Relaxed structures from a DFT study of these cases:
- an O vacancy with added N near the interface of amorphous SiO2 on amorphous InGaZnO4
- an O vacancy near the interface of amorphous SiO2 on amorphous InGaZnO4

They can include metastable forms and reference structures, such as a clean host or a free molecule. Learned potentials proposed many of the starting structures, and made any amorphous part.

A periodic cell (Ga20In20NO149Si35Zn20, net moment 1 μB), relaxed in HSE06:
245
Lattice="11 0 0 0 11 0 0 0 26.3236" pbc="T T T"
O 4.772 10.297 0.006
Si 9.321 10.075 0.086
O 7.632 9.942 0.189
O 9.761 0.549 0.391
O 6.747 1.868 0.387
O 4.676 3.715 0.492
O 1.567 7.484 0.521
Zn 8.85 2.15 0.593
Zn 0.421 5.827 0.622
Ga 6.282 0.14 0.72
N 2.263 2.586 0.768
O 2.142 10.421 0.806
In 5.381 5.749 0.892
O 9.516 6.066 0.998
O 6.64 7.416 1.1
O 10.008 9.046 1.162
In 8.598 7.622 1.863
Ga 0.937 8.736 1.912
Zn 2.891 3.94 2.102
In 1.901 1.014 2.193
O 9.029 3.21 2.194
O 0.975 4.765 2.247
O 6.027 10.78 2.479
O 4.286 5.389 2.659
Zn 4.594 9.4 2.748
Ga 10.644 3.612 2.912
O 2.709 8.479 2.854
O 10.97 7.511 3.099
O 0.744 10.279 3.117
O 5.974 2.832 3.192
O 0.433 2.018 3.331
O 3.483 10.962 3.353
Zn 7.831 2.486 3.482
O 3.131 2.577 3.532
O 8.141 8.562 3.644
Ga 5.515 4.496 3.802
Zn 3.641 6.993 3.751
O 6.975 5.601 3.941
Zn 7.381 10.31 3.865
In 5.002 1.22 4.039
Zn 0.747 5.927 3.957
Ga 2.219 9.868 4.175
O 8.537 0.838 4.259
O 5.117 8.211 4.274
O 10.312 4.523 4.539
In 10.625 0.627 4.66
Zn 6.819 7.399 4.844
In 9.924 8.18 4.772
O 2.403 6.129 4.942
Ga 2.541 2.205 5.229
O 6.126 10.887 5.27
O 1.724 0.558 5.423
In 8.36 4.948 5.408
O 4.739 4.573 5.47
O 7.27 3.156 5.604
O 2.62 9.017 5.718
O 10.545 9.842 5.717
O 8.569 6.966 5.819
O 4.244 1.881 5.952
Zn 5.036 9.312 5.992
O 0.173 7.016 6.096
O 10.096 1.859 6.322
O 1.846 3.563 6.312
Ga 3.134 4.982 6.3
In 7.921 1.26 6.376
Zn 10.842 3.658 6.357
Ga 1.875 7.533 6.524
Ga 5.617 3.509 6.755
O 6.216 7.955 6.976
O 9.425 4.798 7.3
In 1.99 10.485 7.274
O 8.167 10.51 7.445
O 2.982 6.388 7.454
Ga 10.005 6.629 7.51
O 6.12 1.829 7.628
Zn 10.032 9.827 7.594
O 4.23 10.148 7.588
Ga 4.49 0.968 7.681
O 6.577 4.906 7.677
O 3.982 3.896 7.917
Ga 7.516 8.853 7.899
O 2.724 1.262 8.202
O 1.565 8.618 8.184
O 9.208 8.126 8.257
Zn 10.347 1.654 8.359
Zn 5.687 6.624 8.392
O 8.473 2.233 8.459
Ga 2.372 3.026 8.461
O 0.298 10.977 8.462
Ga 7.947 4.032 8.615
O 0.538 3.253 8.761
O 0.355 6.159 8.782
Ga 6.79 1.493 9.417
In 2.281 6.971 9.406
O 4.343 7.639 9.506
O 6.841 9.134 9.606
O 5.011 0.714 9.697
Ga 10.768 4.684 9.667
In 4.743 9.617 9.733
Zn 4.808 4.086 9.835
O 6.606 3.312 9.94
O 8.936 4.889 9.938
Zn 0.901 9.645 9.999
O 3.099 3.021 10.259
O 6.293 6.142 10.433
O 3.484 5.562 10.574
O 7.652 0.729 10.844
O 2.842 10.121 10.753
In 8.333 9.702 10.911
O 10.291 10.35 10.872
In 3.136 1.121 11.004
O 1.377 7.994 11.096
Ga 7.927 5.84 11.225
O 0.525 4.974 11.328
Ga 4.776 6.735 11.316
O 9.766 2.501 11.454
Zn 2.358 4.287 11.53
O 8.978 7.27 11.681
In 7.742 2.657 11.823
Ga 10.582 0.892 11.873
O 1.279 1.582 12.004
O 4.749 8.49 12.058
O 5.727 2.502 12.361
In 0.126 6.905 12.354
Zn 10.569 3.834 12.624
O 7.598 4.633 12.58
In 2.695 8.912 12.728
O 7.571 9.489 12.824
O 3.613 1.137 13.068
O 4.571 5.712 13.072
O 9.932 0.037 13.44
O 2.196 6.86 13.386
Si 5.122 1.541 13.545
O 2.462 4.173 13.461
Zn 8.51 7.901 13.535
Ga 5.756 9.195 13.528
O 5.931 0.134 13.674
O 10.242 5.492 13.654
O 10.402 8.378 13.709
Zn 7.911 0.198 13.784
O 1.373 10.119 13.761
In 5.961 4.227 13.893
Si 3.125 5.625 13.894
In 1.921 2.065 14.005
O 8.239 2.096 14.018
O 10.871 2.686 14.156
Si 10.843 9.866 14.161
O 6.666 7.765 14.406
O 4.09 9.218 14.512
O 5.118 2.546 14.78
Si 9.481 2.544 14.984
Si 9.767 5.448 15.196
O 8.665 6.638 15.418
O 9.105 4.02 15.547
O 6.365 5.308 15.52
O 3.431 5.645 15.481
Si 7.019 6.731 15.62
O 10.383 10.014 15.724
O 2.112 1.996 15.976
O 0.048 5.688 16.13
Si 4.071 9.684 16.078
O 9.739 1.541 16.219
O 5.399 10.578 16.289
O 2.765 10.509 16.511
O 7.912 10.772 16.462
Si 9.519 0.004 16.658
Si 3.605 5.121 17.007
O 6.67 7.399 17.044
Si 2.484 0.99 17.143
O 4.396 3.739 17.06
O 4.234 8.442 17.081
Si 6.527 0.184 17.243
O 6.32 1.781 17.385
O 2.107 4.968 17.623
Si 0.593 5.527 17.626
Si 4.973 2.526 17.925
Si 5.277 7.496 17.863
O 3.8 1.417 18.005
O 4.473 6.108 17.958
O 1.289 0.904 18.226
O 9.931 10.764 18.19
O 0.572 7.02 18.26
O 10.613 4.56 18.485
O 6.498 10.539 18.726
Si 10.937 0.704 19.05
O 10.113 2.076 19.277
O 5.746 8.084 19.305
O 5.377 3.093 19.393
O 2.609 8.141 19.574
Si 10.376 3.584 19.748
Si 1.175 7.399 19.694
Si 5.886 9.605 19.884
O 4.363 9.98 20.306
O 0.276 0.03 20.468
O 3.158 3.991 20.452
O 1.394 6.032 20.508
O 0.189 8.394 20.497
O 0.69 3.527 20.672
Si 4.744 3.85 20.65
O 9.157 4.114 20.691
O 5.286 5.368 20.829
Si 3.349 8.846 20.835
Si 1.808 4.59 21.068
O 6.741 9.747 21.236
Si 0.628 9.722 21.328
O 4.078 7.676 21.701
O 2.203 9.595 21.692
O 5.041 3.015 21.997
Si 5.041 6.422 22.027
Si 8.869 3.953 22.272
O 6.507 6.96 22.387
O 7.617 2.978 22.508
O 1.926 4.782 22.658
O 10.857 9.794 22.724
O 6.105 0.808 22.833
O 8.931 8.013 22.834
Si 6.78 10.341 22.758
Si 6.173 2.403 22.961
O 10.206 3.439 23.02
O 8.544 5.389 23
O 8.361 10.579 23.061
Si 7.872 6.864 23.199
O 4.393 5.594 23.286
Si 9.455 9.451 23.397
Si 2.952 5.08 23.849
O 6.128 9.352 23.831
O 5.859 2.859 24.482
Si 10.588 3.478 24.597
O 3.033 3.67 24.659
O 2.391 6.326 24.73
O 7.584 6.905 24.802
O 0.762 2.401 24.884
O 9.691 9.404 24.983
O 3.009 0.918 25.107
O 2.842 9.072 25.065
O 10.899 4.968 25.188
O 9.161 3.194 25.339
Si 2.311 2.39 25.369
In 8.707 5.283 25.642
In 6.187 8.43 25.622
Si 2.761 7.566 25.707
Si 3.168 10.464 25.882
Si 5.995 3.188 26.055
O 4.312 7.267 26.184
O 6.904 4.532 26.309

A periodic cell (Ga20In20NO149Si35Zn20, charge -1), relaxed in HSE06:
245
Lattice="11 0 0 0 11 0 0 0 26.3236" pbc="T T T"
O 7.614 10.05 0.146
Si 9.285 10.069 0.122
O 4.648 10.266 0.09
O 6.686 1.859 0.355
O 9.839 0.525 0.583
Zn 8.758 2.142 0.566
O 4.615 3.712 0.567
Zn 0.479 5.668 0.581
O 1.634 7.352 0.554
Ga 6.178 0.141 0.717
N 1.818 2.399 0.658
O 1.918 10.198 0.716
In 5.402 5.755 0.961
O 9.565 5.987 0.997
O 6.718 7.415 1.088
O 9.951 8.994 1.121
In 0.839 0.844 1.567
Zn 2.853 3.369 1.911
In 8.669 7.538 1.907
Ga 1.075 8.661 1.904
O 9.062 3.192 2.142
O 1.008 4.739 2.246
O 6.102 10.811 2.485
O 4.425 5.565 2.727
Zn 4.63 9.493 2.819
Ga 10.669 3.628 2.887
O 2.759 8.558 2.866
O 0.006 7.501 3.072
O 0.667 10.263 3.067
O 6.065 2.894 3.191
O 0.419 2.013 3.316
O 3.602 0.034 3.43
Zn 7.891 2.521 3.487
O 3.393 2.915 3.676
O 8.193 8.557 3.653
Ga 5.485 4.523 3.826
Zn 3.701 7.07 3.758
Zn 7.449 10.326 3.849
Zn 0.854 5.907 3.864
In 5.058 1.31 4.047
O 7.021 5.606 3.978
Ga 2.229 10.073 4.102
O 8.583 0.872 4.246
O 5.179 8.289 4.325
O 10.331 4.531 4.529
In 10.645 0.69 4.716
In 9.996 8.197 4.763
O 2.432 6.21 4.946
Zn 6.86 7.403 4.853
Ga 2.595 2.276 5.166
O 6.236 10.974 5.29
O 1.732 0.658 5.406
In 8.393 4.961 5.423
O 4.813 4.681 5.54
O 7.289 3.174 5.655
O 2.529 9.124 5.657
O 10.508 9.891 5.728
O 8.631 6.988 5.852
O 4.275 1.927 5.989
Zn 5.123 9.394 5.982
O 0.207 7.067 6.118
O 10.088 1.912 6.35
O 1.884 3.601 6.324
Zn 10.878 3.698 6.343
Ga 3.16 5.031 6.279
In 7.901 1.252 6.367
Ga 1.922 7.588 6.469
Ga 5.639 3.537 6.778
O 6.253 7.981 6.983
In 2.006 10.528 7.24
O 9.457 4.817 7.323
O 3.011 6.44 7.436
Ga 10.015 6.669 7.495
O 8.171 10.554 7.527
Zn 10.042 9.862 7.609
O 4.263 10.177 7.561
Ga 4.511 1 7.685
O 6.143 1.852 7.667
O 6.6 4.925 7.728
O 4.008 3.93 7.948
Ga 7.545 8.868 7.916
O 2.751 1.273 8.241
O 1.619 8.665 8.192
O 9.236 8.16 8.293
O 0.325 0.015 8.446
Zn 10.367 1.689 8.357
Ga 2.401 3.052 8.449
Zn 5.696 6.638 8.373
O 8.497 2.244 8.505
Ga 7.974 4.039 8.629
O 0.571 3.276 8.774
O 0.363 6.198 8.793
Ga 6.835 1.485 9.432
In 2.297 6.992 9.38
O 4.368 7.648 9.506
O 6.848 9.117 9.621
O 5.043 0.711 9.714
Ga 10.784 4.711 9.654
In 4.755 9.627 9.703
Zn 4.839 4.104 9.836
O 6.631 3.308 9.971
O 8.954 4.892 9.965
Zn 0.937 9.65 9.962
O 3.128 3.038 10.269
O 6.293 6.129 10.457
O 3.478 5.589 10.578
O 2.865 10.124 10.754
O 10.315 10.336 10.845
O 7.677 0.718 10.884
In 8.362 9.672 10.893
In 3.16 1.128 10.976
O 1.394 8.003 11.1
Ga 7.931 5.844 11.234
O 0.534 4.98 11.329
Ga 4.777 6.745 11.314
O 9.783 2.501 11.457
Zn 2.371 4.3 11.522
O 8.984 7.278 11.677
Ga 10.594 0.884 11.836
In 7.758 2.685 11.813
O 1.292 1.567 11.987
O 4.745 8.479 12.083
In 0.137 6.904 12.339
O 5.751 2.505 12.384
Zn 10.593 3.829 12.621
O 7.609 4.648 12.603
In 2.694 8.916 12.716
O 7.566 9.472 12.803
O 3.628 1.137 13.056
O 4.569 5.702 13.083
O 9.942 0.032 13.406
O 2.195 6.86 13.397
O 2.455 4.171 13.461
Zn 8.514 7.901 13.534
Ga 5.758 9.192 13.535
Si 5.131 1.537 13.554
O 10.243 5.489 13.646
O 5.937 0.127 13.683
Zn 7.916 0.214 13.658
O 10.406 8.372 13.698
O 1.376 10.114 13.776
In 5.959 4.222 13.895
Si 3.121 5.621 13.897
In 1.927 2.051 13.979
O 8.246 2.089 14.008
Si 10.838 9.863 14.146
O 10.88 2.675 14.16
O 6.682 7.774 14.427
O 4.098 9.215 14.532
O 5.12 2.537 14.794
Si 9.485 2.527 14.976
Si 9.769 5.434 15.186
O 8.671 6.623 15.429
O 9.111 4.005 15.542
O 6.361 5.308 15.525
O 3.424 5.64 15.488
Si 7.026 6.725 15.63
O 10.34 10.001 15.699
O 2.136 1.985 15.95
O 0.056 5.674 16.116
Si 4.074 9.682 16.093
O 9.722 1.519 16.214
O 5.386 10.597 16.313
O 2.757 10.493 16.527
O 7.895 10.752 16.55
Si 9.501 10.984 16.662
Si 3.6 5.12 17.012
Si 2.486 0.987 17.128
O 4.389 3.736 17.07
O 6.678 7.385 17.061
O 4.247 8.446 17.106
Si 6.505 0.184 17.291
O 6.315 1.784 17.434
O 2.103 4.973 17.633
Si 0.579 5.5 17.617
Si 4.955 2.526 17.945
Si 5.284 7.486 17.878
O 3.791 1.41 18.007
O 4.473 6.102 17.965
O 1.284 0.935 18.202
O 9.968 10.722 18.176
O 0.516 6.978 18.281
O 10.602 4.507 18.444
O 6.425 10.541 18.776
Si 10.945 0.691 19.03
O 10.08 2.037 19.252
O 5.746 8.061 19.329
O 5.317 3.096 19.423
O 2.551 8.056 19.61
Si 10.331 3.55 19.715
Si 1.09 7.366 19.723
Si 5.831 9.581 19.92
O 4.294 9.903 20.331
O 0.316 0.036 20.447
O 3.098 4.092 20.422
O 0.115 8.412 20.473
O 9.065 4.074 20.591
O 1.235 6.025 20.596
O 0.634 3.502 20.658
Si 4.667 3.854 20.671
O 5.302 5.331 20.899
Si 3.291 8.764 20.87
Si 1.727 4.58 21.094
Si 0.591 9.719 21.317
O 6.664 9.744 21.283
O 4.003 7.594 21.743
O 2.147 9.523 21.719
O 4.865 2.97 22.007
Si 4.987 6.364 22.104
Si 8.74 3.981 22.173
O 7.437 3.078 22.447
O 6.406 6.988 22.512
O 1.873 4.691 22.685
O 10.794 9.832 22.69
O 6.035 0.833 22.849
O 8.508 5.455 22.829
Si 6.725 10.374 22.79
O 10.043 3.421 22.925
O 8.848 8.086 22.865
Si 6.044 2.432 22.966
O 8.31 10.653 23.041
Si 7.841 6.879 23.205
O 4.333 5.482 23.317
Si 9.4 9.527 23.39
Si 2.901 4.93 23.895
O 6.119 9.402 23.904
O 5.753 2.883 24.491
Si 10.505 3.374 24.479
O 0.668 2.265 24.558
O 2.944 3.525 24.698
O 2.372 6.187 24.782
O 7.636 6.854 24.817
O 2.852 8.94 25.042
O 9.69 9.568 24.968
O 2.836 0.755 25.06
O 10.83 4.848 25.128
O 9.091 3.081 25.269
Si 2.111 2.244 25.355
In 6.212 8.389 25.639
In 8.703 5.203 25.678
Si 2.794 7.448 25.711
Si 3.056 10.352 25.874
Si 5.902 3.189 26.073
O 4.369 7.193 26.13
O 6.855 4.509 26.305

A periodic cell (Ga20In20NO149Si35Zn20, charge -1), relaxed in HSE06:
245
Lattice="11 0 0 0 11 0 0 0 26.3236" pbc="T T T"
O 6.97 4.526 0.014
Si 9.323 10.079 0.084
O 4.719 10.268 0.067
O 7.633 9.991 0.199
O 9.824 0.531 0.416
O 6.755 1.874 0.381
O 4.724 3.783 0.539
Zn 8.911 2.144 0.553
Zn 0.506 5.723 0.6
O 1.642 7.408 0.551
Ga 6.242 0.157 0.719
N 2.058 2.509 0.773
O 2.038 10.232 0.76
In 5.485 5.777 0.972
O 9.597 6.016 1
O 6.766 7.417 1.101
O 10.044 9.031 1.11
Zn 3.002 3.748 1.919
In 8.726 7.589 1.892
Ga 0.991 8.755 1.857
In 1.676 0.947 1.994
O 9.229 3.075 2.21
O 1.05 4.808 2.28
O 6 10.827 2.485
O 4.322 5.477 2.663
Zn 4.521 9.514 2.738
Ga 10.795 3.615 2.945
O 2.692 8.564 2.886
O 10.957 7.567 3.085
O 0.691 10.355 3.097
O 6.078 2.862 3.189
O 3.393 0.123 3.282
Zn 7.903 2.49 3.433
O 0.713 2.147 3.621
O 3.425 2.913 3.647
O 8.16 8.595 3.623
Zn 3.654 7.041 3.721
Ga 5.424 4.469 3.81
Zn 7.364 10.336 3.848
O 6.941 5.586 3.919
Zn 0.785 5.979 3.899
In 4.977 1.311 4.02
O 5.122 8.292 4.24
Ga 2.193 9.995 4.183
O 8.567 0.845 4.254
O 10.31 4.564 4.529
In 10.638 0.669 4.704
Zn 6.804 7.404 4.754
In 9.921 8.21 4.785
O 2.406 6.206 4.948
Ga 2.453 2.279 5.066
O 6.12 10.961 5.253
O 1.753 0.577 5.446
In 8.345 4.968 5.371
O 4.779 4.686 5.526
O 7.255 3.187 5.664
O 2.609 9.065 5.698
O 10.581 9.862 5.726
O 8.542 6.989 5.793
O 4.181 1.921 5.946
Zn 5.044 9.35 5.964
O 0.164 7.051 6.109
O 10.071 1.898 6.336
O 1.834 3.587 6.303
Zn 10.832 3.698 6.331
Ga 3.122 5 6.276
In 7.881 1.276 6.364
Ga 1.888 7.556 6.482
Ga 5.605 3.544 6.767
O 6.189 7.977 6.96
O 9.401 4.823 7.295
In 1.982 10.505 7.277
O 2.961 6.399 7.449
O 8.165 10.51 7.4
Ga 10.001 6.641 7.511
Ga 4.453 1.005 7.607
O 6.088 1.844 7.645
Zn 10.027 9.84 7.591
O 4.238 10.177 7.569
O 6.548 4.927 7.734
O 3.966 3.908 7.925
Ga 7.507 8.858 7.863
O 9.196 8.139 8.25
O 1.572 8.64 8.188
O 2.721 1.255 8.267
Zn 10.328 1.676 8.351
Ga 2.359 3.033 8.434
Zn 5.665 6.642 8.367
O 8.448 2.237 8.471
O 0.282 10.998 8.461
Ga 7.941 4.041 8.607
O 0.529 3.262 8.761
O 0.336 6.177 8.8
Ga 6.756 1.502 9.429
In 2.276 6.982 9.39
O 4.343 7.654 9.501
O 6.836 9.154 9.574
O 5.006 0.715 9.735
Ga 10.763 4.688 9.669
In 4.733 9.636 9.688
Zn 4.796 4.099 9.814
O 6.594 3.321 9.958
O 8.931 4.872 9.952
Zn 0.906 9.645 9.983
O 3.087 3.041 10.255
O 6.298 6.167 10.452
O 3.478 5.584 10.577
O 2.833 10.118 10.748
O 7.655 0.74 10.848
In 8.326 9.71 10.871
O 10.289 10.337 10.864
In 3.142 1.126 10.961
O 1.375 7.992 11.099
Ga 7.925 5.841 11.227
O 0.522 4.971 11.334
Ga 4.775 6.747 11.311
O 9.776 2.498 11.459
Zn 2.362 4.298 11.525
O 8.992 7.259 11.679
In 7.75 2.683 11.801
Ga 10.586 0.883 11.856
O 1.283 1.564 11.995
O 4.738 8.485 12.075
O 5.749 2.504 12.38
In 0.126 6.897 12.35
Zn 10.583 3.824 12.632
O 7.605 4.641 12.593
In 2.689 8.915 12.711
O 7.558 9.483 12.785
O 3.623 1.134 13.044
O 4.569 5.705 13.078
O 9.935 0.03 13.427
O 2.194 6.859 13.395
Si 5.123 1.536 13.545
O 2.456 4.171 13.462
Zn 8.509 7.91 13.513
Ga 5.753 9.194 13.527
O 5.933 0.129 13.685
Zn 7.912 0.211 13.693
O 10.251 5.482 13.663
O 10.399 8.371 13.708
O 1.372 10.11 13.772
In 5.957 4.22 13.889
Si 3.123 5.622 13.896
In 1.931 2.051 13.984
O 8.244 2.091 14.014
O 10.879 2.67 14.164
Si 10.838 9.859 14.156
O 6.691 7.78 14.415
O 4.097 9.212 14.527
O 5.104 2.539 14.784
Si 9.484 2.527 14.984
Si 9.772 5.435 15.201
O 8.674 6.623 15.435
O 6.362 5.315 15.512
O 3.43 5.638 15.485
O 9.114 4.005 15.553
Si 7.03 6.73 15.621
O 10.363 10.002 15.716
O 2.128 1.984 15.957
O 0.056 5.674 16.137
Si 4.076 9.679 16.089
O 9.727 1.522 16.222
O 5.395 10.583 16.306
O 2.764 10.497 16.522
O 7.906 10.748 16.527
Si 9.512 10.985 16.667
Si 3.613 5.117 17.009
O 6.677 7.395 17.048
Si 2.489 0.987 17.133
O 4.407 3.736 17.068
O 4.242 8.443 17.102
Si 6.518 0.178 17.275
O 6.323 1.778 17.41
O 2.118 4.962 17.632
Si 0.595 5.493 17.631
Si 4.97 2.522 17.939
Si 5.288 7.49 17.872
O 3.799 1.412 18.003
O 4.484 6.102 17.961
O 1.291 0.92 18.213
O 9.961 10.73 18.188
O 0.543 6.969 18.302
O 10.63 4.497 18.466
O 6.45 10.543 18.762
Si 10.953 0.681 19.047
O 10.104 2.034 19.286
O 5.757 8.068 19.319
O 5.352 3.081 19.415
O 2.582 8.063 19.612
Si 10.374 3.545 19.743
Si 1.133 7.352 19.739
Si 5.854 9.588 19.91
O 4.319 9.918 20.323
O 0.32 0.008 20.457
O 3.142 4.034 20.453
O 0.155 8.382 20.506
O 9.132 4.092 20.641
O 1.311 6.005 20.597
O 0.684 3.488 20.675
Si 4.72 3.838 20.672
O 5.314 5.336 20.869
Si 3.324 8.776 20.868
Si 1.781 4.559 21.115
Si 0.62 9.701 21.337
O 6.691 9.753 21.268
O 4.047 7.609 21.737
O 2.183 9.531 21.723
O 4.975 2.98 22.014
Si 5.023 6.367 22.08
Si 8.828 3.961 22.225
O 7.553 3.015 22.469
O 6.46 6.965 22.456
O 1.928 4.695 22.706
O 10.835 9.806 22.719
O 8.891 8.043 22.802
Si 6.763 10.36 22.785
O 6.084 0.823 22.878
O 8.54 5.415 22.915
Si 6.136 2.422 22.982
O 10.156 3.435 22.962
O 8.351 10.616 23.03
Si 7.869 6.868 23.194
O 4.385 5.499 23.309
Si 9.425 9.473 23.378
Si 2.96 4.955 23.911
O 6.153 9.374 23.881
O 5.856 2.905 24.499
Si 10.591 3.424 24.529
O 0.748 2.326 24.702
O 3.019 3.564 24.732
O 2.438 6.22 24.791
O 7.645 6.888 24.804
O 2.883 8.969 25.04
O 9.644 9.422 24.962
O 2.9 0.802 25.114
O 10.913 4.911 25.146
O 9.16 3.159 25.286
Si 2.212 2.298 25.451
In 8.766 5.264 25.645
Si 2.826 7.482 25.729
In 6.246 8.415 25.652
Si 3.121 10.371 25.869
Si 6.015 3.216 26.079
O 4.392 7.237 26.191

A periodic cell (Ga20In20O150Si35Zn20), relaxed in r2SCAN:
245
Lattice="11 0 0 0 11 0 0 0 26.3236" pbc="T T T"
O 4.095 2.844 0.02
O 6.312 4.47 0.073
O 7.719 9.986 0.149
O 4.285 7.612 0.187
O 6.606 1.904 0.538
O 1.496 7.666 0.552
Ga 6.355 0.141 0.714
Zn 9.86 2.031 0.722
Zn 0.393 5.887 0.66
O 2.807 10.86 0.855
O 9.43 6.023 0.957
O 6.8 7.514 1.038
In 5.378 6.077 1.089
O 10.005 9.141 1.222
O 0.618 2.415 1.542
In 8.686 7.62 1.953
Ga 0.773 8.732 2.042
In 1.976 1.129 2.237
O 9.131 3.091 2.196
O 0.898 4.993 2.367
O 5.892 10.702 2.422
O 4.32 5.409 2.684
Zn 4.35 9.48 2.652
Ga 10.797 3.496 2.9
O 2.509 8.538 2.933
Zn 2.629 4.423 2.961
O 0.687 10.443 3.098
Zn 7.764 2.375 3.196
O 5.924 2.834 3.173
O 10.723 7.573 3.165
O 3.086 2.629 3.505
O 3.403 10.996 3.532
O 8.001 8.549 3.712
Ga 5.523 4.493 3.84
Zn 7.222 10.294 3.832
O 6.934 5.66 3.909
Zn 3.461 7.144 3.994
In 4.92 1.288 4.121
Zn 0.467 5.991 4.12
O 8.457 0.799 4.173
O 0.565 2.353 4.226
O 5.005 8.268 4.238
Ga 2.075 9.948 4.305
O 10.145 4.556 4.509
In 10.511 0.613 4.733
O 2.363 5.721 4.652
Zn 6.677 7.396 4.893
In 9.717 8.226 4.907
Ga 2.273 2.189 5.197
O 6.063 10.934 5.299
In 8.258 4.893 5.402
O 4.693 4.605 5.484
O 1.662 0.437 5.558
O 7.098 3.161 5.641
O 2.573 8.864 5.692
O 10.571 9.805 5.793
O 8.463 6.913 5.923
O 4.027 1.898 5.97
O 0.103 6.946 6.044
Zn 4.914 9.335 5.978
Zn 10.733 3.534 6.159
In 7.762 1.244 6.349
Ga 3.039 4.947 6.29
O 9.905 1.777 6.415
O 1.746 3.537 6.47
Ga 1.666 7.629 6.681
Ga 5.538 3.56 6.81
O 6.109 7.957 6.925
O 9.351 4.71 7.304
O 2.83 6.403 7.361
In 1.92 10.505 7.404
O 8.088 10.451 7.364
Ga 9.877 6.549 7.493
O 5.997 1.842 7.639
O 4.122 10.161 7.579
Ga 4.373 0.994 7.676
O 6.524 4.955 7.698
Zn 9.944 9.863 7.669
O 3.918 3.953 7.934
Ga 7.445 8.806 7.872
O 9.155 8.105 8.245
O 2.648 1.274 8.349
O 1.439 8.635 8.257
Zn 10.225 1.682 8.428
Ga 2.261 3.067 8.439
Zn 5.622 6.613 8.395
O 0.197 -0.001 8.547
O 8.346 2.21 8.509
Ga 7.881 4.032 8.627
O 0.287 6.141 8.743
O 0.447 3.195 8.892
Ga 6.695 1.496 9.438
In 2.208 6.929 9.428
O 4.262 7.621 9.441
O 6.779 9.095 9.584
O 4.941 0.696 9.714
Ga 10.689 4.68 9.67
In 4.688 9.598 9.762
Zn 4.733 4.098 9.864
O 8.862 4.926 9.938
O 6.518 3.329 9.951
Zn 0.796 9.655 10.069
O 3.035 3.073 10.254
O 6.229 6.153 10.443
O 3.398 5.578 10.604
O 2.743 10.112 10.724
O 7.562 0.707 10.862
In 3.016 1.136 10.914
In 8.252 9.672 10.93
O 10.207 10.34 10.936
O 1.304 7.997 11.088
Ga 7.861 5.854 11.245
O 0.45 5.011 11.33
Ga 4.716 6.729 11.327
O 9.681 2.525 11.443
Zn 2.26 4.269 11.54
O 8.91 7.302 11.691
In 7.661 2.647 11.837
Ga 10.488 0.917 11.886
O 1.187 1.619 11.973
O 4.714 8.525 11.976
O 5.63 2.53 12.348
In 0.071 6.927 12.377
Zn 10.49 3.863 12.612
O 7.554 4.639 12.599
In 2.639 8.955 12.696
O 7.54 9.5 12.875
O 3.517 1.095 13.002
O 4.515 5.727 13.057
O 2.141 6.89 13.376
O 9.862 0.081 13.482
Si 5.012 1.524 13.498
O 2.392 4.184 13.466
Ga 5.714 9.199 13.476
O 5.863 0.143 13.62
Zn 8.469 7.905 13.562
O 10.227 5.512 13.688
O 10.361 8.415 13.739
O 1.322 10.189 13.725
Zn 7.839 0.201 13.881
In 5.873 4.194 13.882
Si 3.062 5.641 13.876
In 1.846 2.036 13.992
O 8.146 2.116 14.043
O 10.794 2.713 14.134
Si 10.805 9.912 14.169
O 6.552 7.703 14.323
O 4.038 9.218 14.432
O 4.96 2.509 14.755
Si 9.411 2.581 14.979
Si 9.705 5.471 15.216
O 8.589 6.666 15.373
O 9.018 4.051 15.543
O 6.315 5.261 15.512
O 3.39 5.673 15.457
Si 6.932 6.706 15.558
O 10.432 10.081 15.757
O 1.955 1.981 15.988
Si 4.032 9.676 16.001
O 9.711 1.615 16.239
O 10.931 5.692 16.223
O 5.388 10.533 16.217
O 7.912 10.815 16.291
O 2.737 10.518 16.417
Si 9.51 0.067 16.639
O 4.394 3.744 16.996
Si 3.559 5.101 16.966
O 6.592 7.393 16.972
O 4.158 8.42 16.985
Si 6.53 0.191 17.121
Si 2.422 0.96 17.115
O 6.281 1.778 17.285
O 2.063 4.831 17.542
Si 0.587 5.481 17.671
Si 5.201 7.498 17.796
O 3.757 1.415 17.936
Si 4.938 2.517 17.858
O 4.382 6.117 17.932
O 9.818 10.84 18.198
O 1.288 0.743 18.254
O 0.72 6.99 18.266
O 10.639 4.561 18.628
O 6.626 10.54 18.594
Si 10.94 0.598 19.107
O 5.723 8.131 19.2
O 5.337 3.075 19.328
O 10.306 2.04 19.47
O 2.764 8.312 19.463
Si 1.485 7.332 19.634
Si 5.993 9.639 19.765
Si 10.536 3.568 19.907
O 2.05 5.924 20.177
O 4.514 10.148 20.222
O 0.207 10.747 20.452
O 5.25 5.425 20.643
O 0.478 8.101 20.645
Si 4.962 3.826 20.69
Si 3.511 8.994 20.741
O 0.897 3.635 20.754
O 3.383 3.711 20.999
O 9.365 4.007 20.958
Si 2.076 4.636 21.134
O 6.914 9.691 21.078
Si 0.754 9.537 21.369
O 4.333 7.844 21.547
O 2.352 9.664 21.647
Si 5.218 6.522 21.836
O 5.782 3.135 21.889
O 6.776 6.788 22.143
Si 9.203 3.771 22.554
O 1.97 5.293 22.611
Si 6.965 10.194 22.632
O 6.328 0.686 22.767
O 0.028 9.526 22.798
O 8.148 2.59 22.858
O 9.103 7.699 22.865
Si 6.567 2.263 22.98
O 8.549 10.315 22.981
O 4.558 5.853 23.163
Si 7.944 6.643 23.22
O 10.626 3.482 23.269
O 8.573 5.12 23.271
Si 9.59 9.156 23.397
O 6.268 9.14 23.616
Si 3.114 5.395 23.739
O 3.359 3.861 24.216
O 6.023 2.718 24.445
O 3.206 1.007 24.788
Si 0.032 3.722 24.841
O 2.699 6.509 24.835
O 7.437 6.734 24.779
O 9.664 9.037 25.003
Si 2.933 2.594 25.133
O 2.846 9.254 25.121
O 1.314 2.746 25.24
O 0.34 5.235 25.214
In 6.308 8.509 25.535
O 9.596 3.378 25.615
Si 3.446 10.665 25.722
In 8.387 5.076 25.819
Si 2.777 7.78 25.837
O 5.072 10.384 25.926
Si 5.727 2.956 26.015
O 9.959 0.44 26.146
Si 9.386 9.998 26.279
